Relaxed point defects in TlPt3O4 (Fm-3m)

Each is one defect in a periodic cell, named by the atoms that it adds and removes. Nearby atoms may have rearranged, and its site needn't be the most stable one. Unless it was free, the lattice is the bulk crystal's, which may come from another functional.

O in place of one Pt atom (O33Pt23Tl8, charge +2), loosely relaxed in r2SCAN:
64
Lattice="0 9.6859 0 -9.6859 0 0 0 0 9.6859" pbc="T T T"
Pt -7.253 2.402 0.001
Pt -2.41 7.274 0.003
Tl -9.647 9.682 0.001
Tl -9.683 4.735 0.097
O -8.19 1.304 1.301
O -6.204 3.454 1.377
O -3.493 3.48 1.373
O -6.239 6.226 1.377
O -3.451 6.249 1.394
O -8.299 8.291 1.383
O -1.378 8.323 1.387
O -1.485 1.46 1.47
O -0.552 2.209 2.199
Pt -7.258 0.002 2.402
Pt -4.843 2.413 2.421
Pt -7.247 4.824 2.437
Pt -2.464 4.84 2.437
Pt -4.852 7.266 2.42
Pt -0.006 7.255 2.414
Pt -2.436 9.676 2.463
O -6.257 8.278 3.448
O -6.201 1.366 3.462
O -3.49 1.368 3.487
O -8.18 3.494 3.492
O -1.548 3.51 3.517
O -8.314 6.207 3.455
O -1.397 6.22 3.455
O -3.46 8.279 3.462
Tl -9.679 0.114 4.72
Pt -7.252 2.434 4.818
Tl -9.683 4.782 4.788
Pt -7.286 7.25 4.839
Pt -2.461 2.428 4.851
Tl -4.842 4.918 4.907
Pt -2.41 7.255 4.85
Tl -4.854 9.663 4.864
O -6.263 1.399 6.243
O -8.301 3.447 6.213
O -1.384 3.454 6.221
O -8.329 6.203 6.208
O -1.369 6.209 6.215
O -6.232 8.291 6.219
O -3.453 8.303 6.229
O -3.452 1.372 6.255
Pt -4.852 2.408 7.26
Pt -0.001 2.414 7.266
Pt -7.276 4.835 7.253
Pt -2.405 4.841 7.265
Pt -4.841 7.261 7.266
Pt 0 7.25 7.255
Pt -7.274 9.676 7.26
Pt -2.403 9.678 7.28
O -8.298 1.381 8.294
O -1.376 1.378 8.331
O -3.462 3.447 8.284
O -6.236 3.455 8.287
O -6.232 6.216 8.294
O -3.452 6.222 8.308
O -8.311 8.289 8.298
O -1.362 8.299 8.308
Tl -4.805 9.643 9.633
Pt -2.44 2.447 9.684
Tl -4.851 4.857 9.667
Pt -7.268 7.257 9.678

O in place of one Pt atom (O33Pt23Tl8, charge -2), loosely relaxed in r2SCAN:
64
Lattice="0 9.6859 0 -9.6859 0 0 0 0 9.6859" pbc="T T T"
Tl -9.603 0.029 0.031
Tl -0.003 4.134 0.704
O -8.125 1.277 1.274
O -1.521 1.286 1.293
O -3.479 6.261 1.325
O -6.206 3.449 1.369
O -3.491 3.495 1.395
O -6.215 6.223 1.361
O -8.269 8.267 1.376
O -1.384 8.314 1.385
O -0.625 2.096 2.108
Pt -4.845 2.42 2.422
Pt -7.247 4.831 2.442
Pt -9.682 7.273 2.424
Pt -4.847 7.258 2.421
Pt -7.196 9.641 2.381
Pt -2.495 9.656 2.42
Pt -2.488 4.91 2.471
O -6.206 1.367 3.452
O -3.49 1.393 3.496
O -8.263 3.488 3.487
O -8.304 6.217 3.461
O -1.397 6.276 3.469
O -6.207 8.269 3.51
O -3.483 8.286 3.503
O -1.575 3.67 3.674
Tl -0.01 0.684 4.15
Pt -7.253 2.436 4.83
Tl -0.007 4.777 4.78
Pt -2.489 2.468 4.914
Tl -4.854 4.852 4.86
Pt -7.272 7.235 4.855
Pt -2.411 7.274 4.873
Tl -4.851 9.675 4.864
O -6.217 1.357 6.222
O -8.306 3.46 6.216
O -8.344 6.197 6.201
O -1.355 6.221 6.222
O -6.226 8.274 6.225
O -3.479 1.324 6.266
O -1.397 3.464 6.281
O -3.45 8.303 6.253
Pt -7.274 4.851 7.24
Pt -7.257 9.66 7.25
Pt -9.682 2.419 7.274
Pt -4.846 2.416 7.262
Pt -2.406 4.871 7.279
Pt -9.676 7.258 7.261
Pt -4.836 7.26 7.265
Pt -2.4 9.67 7.291
O -8.266 1.375 8.265
O -1.381 1.379 8.32
O -6.203 3.506 8.268
O -3.481 3.5 8.292
O -6.225 6.219 8.281
O -3.447 6.251 8.304
O -8.297 8.29 8.294
O -1.325 8.321 8.323
Pt -7.187 2.374 9.638
Pt -2.486 2.425 9.662
Tl -4.85 4.86 9.678
Pt -7.258 7.246 9.664
Pt -2.401 7.289 9.672
Tl -4.875 9.638 9.665

O in place of one Pt atom (O33Pt23Tl8, charge -4), loosely relaxed in r2SCAN:
64
Lattice="0 9.6859 0 -9.6859 0 0 0 0 9.6859" pbc="T T T"
Tl -4.816 0.065 0.024
Pt -7.2 2.341 0.023
Pt -2.487 2.36 0.013
Tl -4.853 4.81 0.026
Pt -7.281 7.226 0.023
Pt -2.419 7.24 0.015
Tl -0.002 0.05 0.114
O -8.106 1.181 1.315
O -1.564 1.231 1.326
O -6.201 3.411 1.426
O -3.497 3.421 1.416
O -9.486 3.457 1.403
O -6.218 6.194 1.375
O -3.486 6.204 1.362
O -8.286 8.23 1.43
O -1.406 8.244 1.425
Pt -7.167 9.565 2.437
Pt -2.514 9.589 2.43
Pt -4.846 2.364 2.469
Pt -7.201 4.814 2.495
Pt -2.487 4.824 2.475
Pt -4.851 7.208 2.457
Pt -0.004 7.215 2.464
Tl -9.655 1.728 3.112
O -6.185 1.308 3.528
O -3.499 1.316 3.521
O -8.291 6.188 3.496
O -1.405 6.189 3.493
O -3.492 8.217 3.549
O -1.567 3.511 3.607
O -6.195 8.205 3.567
O -8.102 3.522 3.659
Tl -0.002 4.723 4.784
Tl -4.819 4.81 4.768
Pt -2.513 2.404 4.935
Pt -7.285 7.198 4.905
Pt -2.41 7.208 4.895
Tl -4.842 9.609 4.912
Pt -7.168 2.397 4.959
O -8.351 6.161 6.245
O -1.345 6.17 6.233
O -6.194 1.268 6.319
O -3.493 1.286 6.306
O -8.286 3.408 6.293
O -1.405 3.412 6.279
O -6.25 8.235 6.287
O -3.446 8.239 6.284
Pt -4.851 2.376 7.319
Pt -0.003 2.371 7.305
Pt -7.282 4.815 7.299
Pt -2.419 4.821 7.283
Pt -4.85 7.223 7.305
Pt -0.004 7.245 7.278
Pt -7.284 9.617 7.325
Pt -2.411 9.627 7.316
O -8.291 1.34 8.335
O -1.405 1.344 8.334
O -6.218 3.461 8.328
O -3.486 3.474 8.319
O -6.24 6.197 8.326
O -3.459 6.204 8.319
O -8.352 8.278 8.362
O -1.344 8.29 8.353
Tl -0.136 4.896 9.607

O in place of one Pt atom (O33Pt23Tl8, charge +1, atomic moments summing to 1 μB), loosely relaxed in r2SCAN:
64
Lattice="0 9.6859 0 -9.6859 0 0 0 0 9.6859" pbc="T T T"
Pt -7.26 2.402 0
Pt -2.429 2.453 0.003
Tl -9.682 4.711 0.115
O -8.212 1.295 1.294
O -6.211 3.451 1.375
O -3.489 3.48 1.376
O -6.235 6.22 1.37
O -3.467 6.238 1.367
O -8.298 8.287 1.38
O -1.379 8.324 1.383
O -1.456 1.449 1.457
O -0.534 2.206 2.213
Pt -4.844 2.415 2.42
Pt -7.249 4.825 2.43
Pt -2.466 4.848 2.437
Pt -4.853 7.26 2.419
Pt -0.005 7.261 2.415
Pt -7.261 9.682 2.403
Pt -2.433 9.681 2.459
O -6.21 1.368 3.454
O -3.488 1.372 3.485
O -8.173 3.52 3.52
O -1.542 3.52 3.527
O -8.313 6.212 3.453
O -1.392 6.223 3.456
O -6.235 8.297 3.47
O -3.469 8.292 3.464
Tl -9.68 0.124 4.704
Pt -7.251 2.425 4.822
Tl -0.009 4.788 4.792
Pt -7.281 7.248 4.839
Pt -2.409 7.262 4.847
Pt -2.465 2.431 4.855
Tl -4.835 4.915 4.905
Tl -4.852 9.663 4.861
O -6.242 1.376 6.227
O -3.465 1.362 6.247
O -8.309 3.448 6.212
O -1.387 3.453 6.227
O -8.329 6.201 6.204
O -1.373 6.209 6.213
O -6.234 8.288 6.22
O -3.452 8.301 6.231
Pt -4.851 2.408 7.268
Pt -0.003 2.409 7.262
Pt -7.278 4.834 7.25
Pt -2.41 4.842 7.264
Pt -0.002 7.247 7.253
Pt -4.842 7.262 7.266
Pt -7.267 9.673 7.264
Pt -2.41 9.678 7.281
O -8.298 1.379 8.291
O -1.376 1.377 8.331
O -6.232 3.464 8.296
O -3.466 3.457 8.298
O -6.234 6.214 8.29
O -3.452 6.225 8.305
O -8.311 8.288 8.293
O -1.358 8.302 8.308
Tl -4.852 4.854 9.665
Pt -7.269 7.255 9.674
Pt -2.41 7.273 9.683
Tl -4.822 9.642 9.651
Tl -9.646 9.681 9.684

O in place of one Pt atom (O33Pt23Tl8, charge -1, atomic moments summing to 0.9 μB), loosely relaxed in r2SCAN:
64
Lattice="0 9.6859 0 -9.6859 0 0 0 0 9.6859" pbc="T T T"
Pt -2.454 2.45 0.003
Tl -9.603 9.685 0
Tl -9.65 4.376 0.508
O -8.215 1.263 1.26
O -3.474 6.253 1.34
O -1.464 1.399 1.408
O -6.23 3.442 1.372
O -3.5 3.493 1.388
O -6.212 6.218 1.362
O -8.283 8.262 1.371
O -1.38 8.336 1.387
O -0.539 2.172 2.192
Pt -4.86 2.417 2.42
Pt -7.256 4.827 2.445
Pt -4.848 7.268 2.415
Pt -0.002 7.267 2.415
Pt -7.235 9.657 2.375
Pt -2.489 4.884 2.46
Pt -2.455 9.682 2.454
O -6.231 1.368 3.445
O -3.498 1.385 3.496
O -8.287 3.488 3.487
O -8.31 6.22 3.451
O -1.393 6.249 3.461
O -6.216 8.294 3.489
O -3.473 8.302 3.483
O -1.56 3.587 3.593
Tl -9.643 0.463 4.416
Pt -7.259 2.443 4.825
Tl -9.68 4.756 4.759
Pt -7.27 7.237 4.842
Pt -2.489 2.455 4.891
Tl -4.896 4.877 4.883
Pt -2.416 7.26 4.859
Tl -4.86 9.676 4.861
O -6.213 1.362 6.216
O -8.313 3.453 6.218
O -8.334 6.191 6.193
O -1.361 6.205 6.207
O -6.22 8.274 6.217
O -3.443 8.31 6.241
O -3.474 1.339 6.262
O -1.394 3.456 6.256
Pt -7.269 4.841 7.237
Pt -9.677 7.246 7.247
Pt -7.249 9.66 7.248
Pt -4.848 2.415 7.269
Pt -0.001 2.414 7.271
Pt -2.413 4.857 7.264
Pt -4.827 7.26 7.261
Pt -2.408 9.677 7.3
O -8.279 1.372 8.26
O -1.376 1.382 8.344
O -6.215 3.488 8.29
O -3.47 3.48 8.308
O -6.219 6.213 8.278
O -3.441 6.24 8.307
O -8.293 8.279 8.281
O -1.331 8.314 8.316
Tl -4.87 9.628 9.649
Pt -7.233 2.376 9.656
Tl -4.859 4.859 9.677
Pt -7.249 7.248 9.662
Pt -2.407 7.296 9.678

O in place of one Pt atom (O33Pt23Tl8, charge -3, atomic moments summing to 0.9 μB), loosely relaxed in r2SCAN:
64
Lattice="0 9.6859 0 -9.6859 0 0 0 0 9.6859" pbc="T T T"
Pt -7.23 2.324 0.049
Pt -2.465 2.336 0.042
Tl -4.895 4.791 0.043
Tl -0.567 4.769 0.001
Pt -7.276 7.234 0.027
Pt -2.434 7.231 0.026
Tl -0.005 0.048 0.122
O -8.241 4.687 0.643
O -8.241 1.284 1.403
O -1.463 1.286 1.393
O -3.482 3.397 1.433
O -6.203 6.203 1.411
O -3.482 6.177 1.397
O -8.306 8.249 1.42
O -1.403 8.248 1.419
O -6.185 3.372 1.452
Pt -7.236 9.609 2.449
Pt -2.47 9.611 2.439
Pt -4.833 2.357 2.488
Pt -7.214 4.783 2.501
Pt -2.457 4.785 2.491
Pt -4.842 7.198 2.478
Pt -0.008 7.215 2.46
O -6.204 1.313 3.517
O -3.48 1.308 3.523
O -8.231 3.437 3.546
O -1.455 3.433 3.545
O -8.305 6.175 3.49
O -1.393 6.175 3.499
O -6.211 8.232 3.535
O -3.479 8.236 3.537
Tl -0.012 1.079 3.748
Tl -0.008 4.708 4.785
Pt -7.225 2.394 4.904
Pt -2.479 2.397 4.906
Tl -4.899 4.816 4.88
Pt -7.286 7.198 4.887
Pt -2.425 7.197 4.891
Tl -4.849 9.615 4.904
O -8.35 6.156 6.241
O -1.366 6.156 6.239
O -6.223 1.295 6.28
O -3.489 1.302 6.288
O -8.307 3.409 6.268
O -1.408 3.411 6.27
O -6.258 8.24 6.267
O -3.46 8.243 6.273
Pt -4.864 2.369 7.312
Pt -0.01 2.37 7.307
Pt -7.284 4.801 7.291
Pt -2.454 4.804 7.275
Pt -4.864 7.209 7.294
Pt -0.014 7.213 7.299
Pt -7.305 9.622 7.297
Pt -2.424 9.625 7.315
O -8.308 1.329 8.337
O -1.399 1.327 8.341
O -6.233 3.428 8.334
O -3.5 3.435 8.338
O -6.248 6.187 8.329
O -3.487 6.189 8.33
O -8.351 8.272 8.354
O -1.364 8.275 8.356
Tl -5.082 9.651 9.669
